Relaxed point defects in Zr8N5 (P-4m2)

Each is one defect in a periodic cell, named by the atoms that it adds and removes. Nearby atoms may have rearranged, and its site needn't be the most stable one. Unless it was free, the lattice is the bulk crystal's, which may come from another functional.

W in place of one Zr atom (N25WZr39), relaxed in r2SCAN:
65
Lattice="4.564 -9.1279 0 9.1279 4.564 0 -4.564 -9.1279 9.3422" pbc="T T T"
N 4.564 -9.126 0.007
N 6.839 -6.86 -0.001
N 4.56 -4.581 0.011
N 2.282 -2.275 0.007
N 6.848 -2.282 0.001
N 11.407 -2.291 0.005
N 9.134 0.021 0.023
Zr 4.56 -6.868 0.137
Zr 9.127 -6.846 0.132
Zr 4.569 -2.289 0.137
Zr 9.124 -2.276 0.14
Zr 9.131 2.308 0.142
W 4.564 -9.127 2.136
N 4.561 -6.921 2.31
N 9.129 -6.847 2.314
Zr 4.547 -4.599 2.276
Zr 9.053 -4.568 2.254
N 4.559 -2.298 2.315
N 9.134 -2.269 2.313
N 0.004 -2.208 2.312
Zr 4.636 0.001 2.256
Zr 9.149 0.032 2.281
Zr 2.297 -6.957 2.374
Zr 6.826 -6.972 2.371
Zr 11.43 -6.717 2.371
Zr 6.846 -2.282 2.396
Zr 2.269 -2.172 2.377
Zr 4.566 -11.331 4.521
Zr 0.003 -6.863 4.533
Zr 4.561 -6.915 4.524
Zr 9.128 -6.845 4.535
Zr 4.561 -2.271 4.539
N 2.294 -11.395 4.657
N 6.838 -11.401 4.657
N 2.289 -6.853 4.657
N 6.831 -6.86 4.659
N 6.843 -2.286 4.675
Zr 2.308 -13.677 4.793
Zr 2.295 -9.126 4.807
Zr 6.832 -9.126 4.809
Zr 2.283 -4.563 4.777
Zr 6.822 -4.582 4.792
Zr 6.828 -11.407 6.947
Zr -2.274 -6.849 6.944
Zr 2.28 -6.844 6.947
N 2.288 -13.691 7.035
Zr 2.291 -11.406 6.953
N -2.291 -9.133 7.046
N 2.279 -9.124 7.042
N 6.85 -9.128 7.046
Zr 6.847 -6.85 6.955
N 2.282 -4.563 7.037
Zr 0.004 -13.696 7.084
Zr 4.568 -13.696 7.086
Zr -0.008 -9.137 7.087
Zr 4.566 -9.118 7.101
Zr 4.559 -4.559 7.099
Zr 2.271 -13.697 9.22
Zr 6.828 -13.689 9.248
Zr 2.292 -9.123 9.223
Zr 6.85 -9.129 9.231
N 4.538 -13.691 9.339
Zr -2.265 -9.13 9.253
N 0.025 -9.129 9.341
N 2.29 -6.833 9.341

W in place of one N atom (N24WZr40), relaxed in r2SCAN:
65
Lattice="4.564 -9.1279 0 9.1279 4.564 0 -4.564 -9.1279 9.3422" pbc="T T T"
N 2.272 -2.288 0.047
N 11.423 -2.285 0.004
N 6.822 -2.249 0.006
N 9.115 -0.003 0.012
N 6.849 2.279 0.03
N 4.579 -9.125 0.052
Zr 4.553 -6.833 0.079
Zr 9.144 -6.831 0.088
Zr 9.114 -2.279 0.112
Zr 4.546 -2.236 0.145
N 4.557 0.031 0.051
Zr 9.134 2.289 0.165
Zr 6.845 -6.528 2.08
N 4.508 -6.796 2.236
N 9.203 -6.763 2.244
Zr 4.532 -4.55 2.208
Zr 9.179 -4.524 2.19
Zr 9.095 -0.028 2.247
Zr 4.835 -9.047 2.322
N 0.013 -2.27 2.333
N 9.106 -2.278 2.306
N 4.552 -2.225 2.329
Zr 2.255 -6.882 2.36
Zr 11.469 -6.828 2.363
Zr 2.285 -2.398 2.393
Zr 6.816 -2.277 2.389
Zr 4.284 0.117 2.375
Zr 4.598 -11.549 4.538
W 6.964 -7.194 4.489
Zr -0.041 -6.889 4.529
Zr 4.421 -6.778 4.518
Zr 9.388 -6.621 4.523
Zr 4.566 -2.353 4.532
N 2.42 -11.393 4.646
N 2.201 -6.903 4.658
N 2.323 -2.494 4.698
N 6.808 -2.224 4.657
Zr 2.282 -13.666 4.784
Zr 2.381 -9.11 4.844
Zr 2.248 -4.659 4.842
Zr 6.819 -4.495 4.827
Zr 6.727 -9.519 4.937
Zr -2.322 -6.816 6.939
N 2.254 -13.674 6.983
Zr -0.057 -13.545 7.014
Zr 6.879 -11.512 7.035
Zr 2.357 -11.382 6.95
Zr 2.257 -6.867 6.982
Zr 4.558 -13.722 7.09
Zr -0.025 -9.179 7.085
N 6.828 -9.203 7.146
N -2.292 -9.084 7.068
N 2.292 -9.12 7.064
Zr 4.58 -9.099 7.126
Zr 6.805 -6.832 7.14
N 2.28 -4.617 7.058
Zr 4.58 -4.641 7.115
Zr 2.265 -13.612 9.148
N 2.257 -15.915 9.208
Zr 6.865 -13.702 9.232
Zr 2.266 -9.124 9.237
N -0.017 -13.654 9.284
N 4.578 -13.678 9.308
Zr -2.275 -9.094 9.262
Zr 6.837 -9.136 9.274

Hg in place of one Zr atom (HgN25Zr39), relaxed in r2SCAN:
65
Lattice="4.564 -9.1279 0 9.1279 4.564 0 -4.564 -9.1279 9.3422" pbc="T T T"
N 6.824 -6.86 0.022
N 4.56 -4.566 0
N 2.249 -2.255 0.014
N 11.439 -2.308 0.015
N 9.132 0.004 0.002
N 6.872 2.296 0.023
Zr 4.562 -6.85 0.129
Zr 9.132 -6.847 0.111
Zr 4.545 -2.269 0.109
Zr 9.146 -2.3 0.109
Zr 9.128 2.291 0.131
Zr 9.156 -4.578 2.232
Zr 4.539 0.011 2.231
N 9.13 -6.848 2.295
N 4.568 -6.691 2.275
Zr 4.551 -4.491 2.257
N -0.002 -2.435 2.268
N 9.138 -2.327 2.297
N 4.553 -2.238 2.3
Zr 9.138 -0.072 2.256
Zr 2.307 -6.874 2.383
Zr 11.428 -6.862 2.38
Zr 6.831 -6.831 2.378
Zr 6.846 -2.28 2.381
Zr 2.257 -2.25 2.384
Hg 4.564 -9.123 2.89
Zr 4.56 -11.489 4.533
Zr 0.014 -6.869 4.531
Zr 4.568 -6.753 4.535
Zr 9.13 -6.848 4.528
Zr 4.547 -2.264 4.536
N 6.817 -11.39 4.648
N 2.305 -6.868 4.648
N 6.836 -6.849 4.646
N 2.293 -11.411 4.654
N 6.846 -2.277 4.656
Zr 2.282 -13.705 4.799
Zr 2.281 -9.142 4.824
Zr 6.849 -9.115 4.825
Zr 2.26 -4.565 4.784
Zr 6.87 -4.548 4.791
Zr 2.287 -11.42 6.949
Zr 6.834 -11.413 6.936
Zr -2.286 -6.844 6.937
Zr 2.3 -6.847 6.934
Zr 6.837 -6.834 6.935
N 2.28 -13.7 7.029
N -2.282 -9.121 7.035
N 2.289 -9.131 7.029
N 6.842 -9.123 7.032
N 2.278 -4.567 7.034
Zr 4.56 -4.548 7.002
Zr -0.002 -13.693 7.079
Zr 4.566 -13.714 7.083
Zr -0.001 -9.124 7.084
Zr 4.566 -9.129 7.095
Zr 2.27 -13.684 9.206
Zr 6.9 -13.698 9.198
Zr -2.334 -9.119 9.198
Zr 2.29 -9.139 9.207
Zr 6.848 -9.126 9.216
N 4.565 -4.562 9.235
N 4.567 -13.702 9.341
N 2.284 -11.414 9.334
N -0.005 -9.121 9.341

Hg in place of one N atom (HgN24Zr40), relaxed in r2SCAN:
65
Lattice="4.564 -9.1279 0 9.1279 4.564 0 -4.564 -9.1279 9.3422" pbc="T T T"
N 11.302 -2.296 0.028
N 0.003 -0.016 0.018
N 4.584 0.006 0
N 9.13 0.003 0.003
N 6.965 2.296 0.027
Zr 4.563 -2.281 0.118
Zr 9.127 -2.263 0.119
Zr 9.141 2.267 0.143
Zr 4.276 -6.861 0.179
Zr 4.86 2.297 0.174
Zr 4.669 -4.582 2.235
Zr 9.035 -4.568 2.235
Zr 4.467 0.015 2.241
Zr 4.661 -9.119 2.26
N 0.012 -2.281 2.321
N 4.567 -2.283 2.293
N 9.121 -2.28 2.292
Zr 9.134 0.001 2.267
Zr 2.259 -6.859 2.443
N 4.543 -6.851 2.361
N 9.162 -6.841 2.353
Zr 11.444 -6.808 2.443
Zr 2.289 -2.361 2.409
Zr 6.84 -2.207 2.364
Zr 6.853 -6.856 2.669
Zr 4.572 -11.399 4.544
Zr 0.017 -6.838 4.512
Zr 4.545 -2.295 4.506
N 6.841 -2.265 4.539
Zr 4.555 -6.85 4.589
Zr 9.151 -6.838 4.578
N 2.284 -11.394 4.671
N 2.296 -6.842 4.681
N 2.28 -2.303 4.675
Zr 2.285 -13.661 4.752
Zr 6.867 -9.162 4.831
Zr 2.277 -9.112 4.813
N 6.858 -6.85 4.793
Zr 2.285 -4.57 4.811
Zr 6.842 -4.561 4.79
Zr -2.284 -6.832 6.666
Zr 2.275 -11.367 6.901
Zr 6.783 -11.425 6.937
Zr 6.868 -6.881 6.949
Zr 2.351 -6.836 6.937
N 2.284 -13.654 6.978
N 2.283 -9.111 7.027
N 6.855 -9.143 7.049
N 2.289 -4.565 7.034
N 6.848 -4.588 7.015
Zr 0.015 -13.792 7.104
Zr 4.554 -13.787 7.092
Zr 4.572 -9.131 7.078
Zr -0.013 -9.021 7.106
Zr 4.583 -4.462 7.114
Zr 6.849 -13.691 9.216
Zr 2.277 -13.392 9.162
Zr -2.269 -9.413 9.196
Zr 2.301 -9.112 9.203
Zr 6.834 -9.142 9.222
Hg 2.286 -15.963 9.334
N -0.011 -13.692 9.339
N 4.567 -13.673 9.337
N -2.267 -11.522 9.34
N 2.273 -11.291 9.298

Bi in place of one Zr atom (BiN25Zr39), relaxed in r2SCAN:
65
Lattice="4.564 -9.1279 0 9.1279 4.564 0 -4.564 -9.1279 9.3422" pbc="T T T"
N 6.815 -6.855 0.022
N 9.125 -4.583 0.007
N 11.444 -2.314 0.009
N 2.241 -2.245 0.005
N 9.136 0.001 0.003
N 6.883 2.291 0.024
Zr 9.135 -6.848 0.119
Zr 4.536 -2.253 0.101
Zr 9.153 -2.318 0.104
Zr 4.558 -6.843 0.167
Zr 9.131 2.29 0.168
Zr 9.155 -4.591 2.229
Zr 4.523 -4.424 2.244
Zr 9.166 -0.14 2.237
Zr 4.538 0.023 2.221
N 9.132 -6.85 2.316
N 9.143 -2.37 2.31
N 4.547 -2.196 2.309
Zr 2.309 -6.904 2.389
Zr 11.418 -6.874 2.389
Zr 6.843 -6.827 2.391
N 4.577 -6.533 2.351
N -0.009 -2.596 2.355
Zr 6.845 -2.272 2.379
Zr 2.253 -2.217 2.387
Bi 4.56 -9.13 2.683
Zr 4.556 -11.532 4.544
Zr 0.025 -6.889 4.535
Zr 9.133 -6.853 4.539
Zr 4.571 -6.722 4.543
Zr 4.534 -2.229 4.537
N 2.285 -11.447 4.672
N 6.815 -11.401 4.664
N 2.3 -6.858 4.664
N 6.85 -6.818 4.66
N 6.847 -2.275 4.655
Zr 2.277 -13.725 4.82
Zr 2.387 -9.154 4.808
Zr 6.742 -9.106 4.812
Zr 2.251 -4.566 4.788
Zr 6.888 -4.529 4.796
Zr 6.811 -11.41 6.941
Zr 2.307 -6.85 6.939
Zr -2.282 -6.842 6.941
Zr 6.841 -6.826 6.938
N 2.27 -13.701 7.044
Zr 2.294 -11.427 6.961
N -2.271 -9.115 7.041
N 2.298 -9.134 7.025
N 6.838 -9.117 7.029
N 2.273 -4.57 7.043
Zr 4.56 -4.53 6.951
Zr -0.019 -13.707 7.078
Zr 4.562 -13.731 7.096
Zr 0.019 -9.119 7.079
Zr 4.568 -9.12 7.106
N 4.565 -4.553 9.043
Zr 2.263 -13.685 9.216
Zr 6.901 -13.701 9.211
Zr -2.333 -9.111 9.206
Zr 2.298 -9.144 9.21
Zr 6.847 -9.126 9.218
N -0.008 -13.691 9.337
N 2.282 -11.416 9.33
N 0.001 -9.113 9.338

Bi in place of one N atom (BiN24Zr40), relaxed in r2SCAN:
65
Lattice="4.564 -9.1279 0 9.1279 4.564 0 -4.564 -9.1279 9.3422" pbc="T T T"
N 4.576 -4.552 0.001
N 9.131 -4.55 0.007
N 11.409 -2.298 0.004
N 4.578 0.003 0.004
N 9.128 4.556 0.003
Zr 4.54 -6.849 0.08
Zr 9.166 -6.843 0.077
N 2.298 -2.3 0.138
Zr 9.115 -2.271 0.117
Zr 9.114 2.279 0.145
Zr 4.602 -2.272 0.159
Zr 6.852 -6.829 2.021
Zr 4.656 -9.11 2.247
N 4.509 -6.846 2.25
N 9.186 -6.834 2.249
Zr 4.651 -4.591 2.248
Zr 9.046 -4.572 2.237
Zr 9.123 -0.001 2.227
Zr 2.214 -6.869 2.319
Zr 11.481 -6.813 2.324
N 0.039 -2.281 2.322
N 4.567 -2.282 2.331
N 9.096 -2.282 2.29
Zr 4.491 0.032 2.252
Zr 2.306 -2.382 2.394
Zr 6.831 -2.18 2.371
Zr 4.623 -11.473 4.529
Zr 4.205 -6.854 4.47
Zr -0.057 -6.775 4.504
Zr 9.482 -6.809 4.47
Zr 4.574 -2.289 4.539
N 2.46 -11.364 4.651
N 2.101 -6.886 4.653
Bi 6.84 -6.863 4.68
N 2.329 -2.467 4.703
N 6.808 -2.105 4.679
Zr 2.343 -13.626 4.819
Zr 2.284 -9.121 4.815
Zr 2.218 -4.623 4.838
Zr 6.873 -9.496 4.884
Zr 6.841 -4.217 4.851
N 2.281 -13.651 7.026
Zr 6.874 -11.484 7.03
Zr 2.379 -11.382 6.966
N 2.289 -9.123 7.036
Zr 2.188 -6.862 6.971
Zr -2.299 -6.773 6.995
Zr 4.567 -13.684 7.116
Zr -0.013 -13.603 7.103
Zr -0.02 -9.205 7.096
N 6.855 -9.182 7.103
N -2.28 -9.074 7.069
Zr 4.596 -9.045 7.095
Zr 4.584 -4.666 7.099
N 2.288 -4.602 7.052
Zr 6.861 -6.846 7.335
N 2.281 -15.958 9.22
Zr 6.85 -13.704 9.223
Zr 2.287 -13.64 9.2
Zr -2.276 -9.126 9.248
Zr 2.286 -9.125 9.211
N 2.291 -11.383 9.338
Zr 6.851 -9.157 9.273
N 4.561 -9.125 9.328
N 2.28 -6.849 9.336
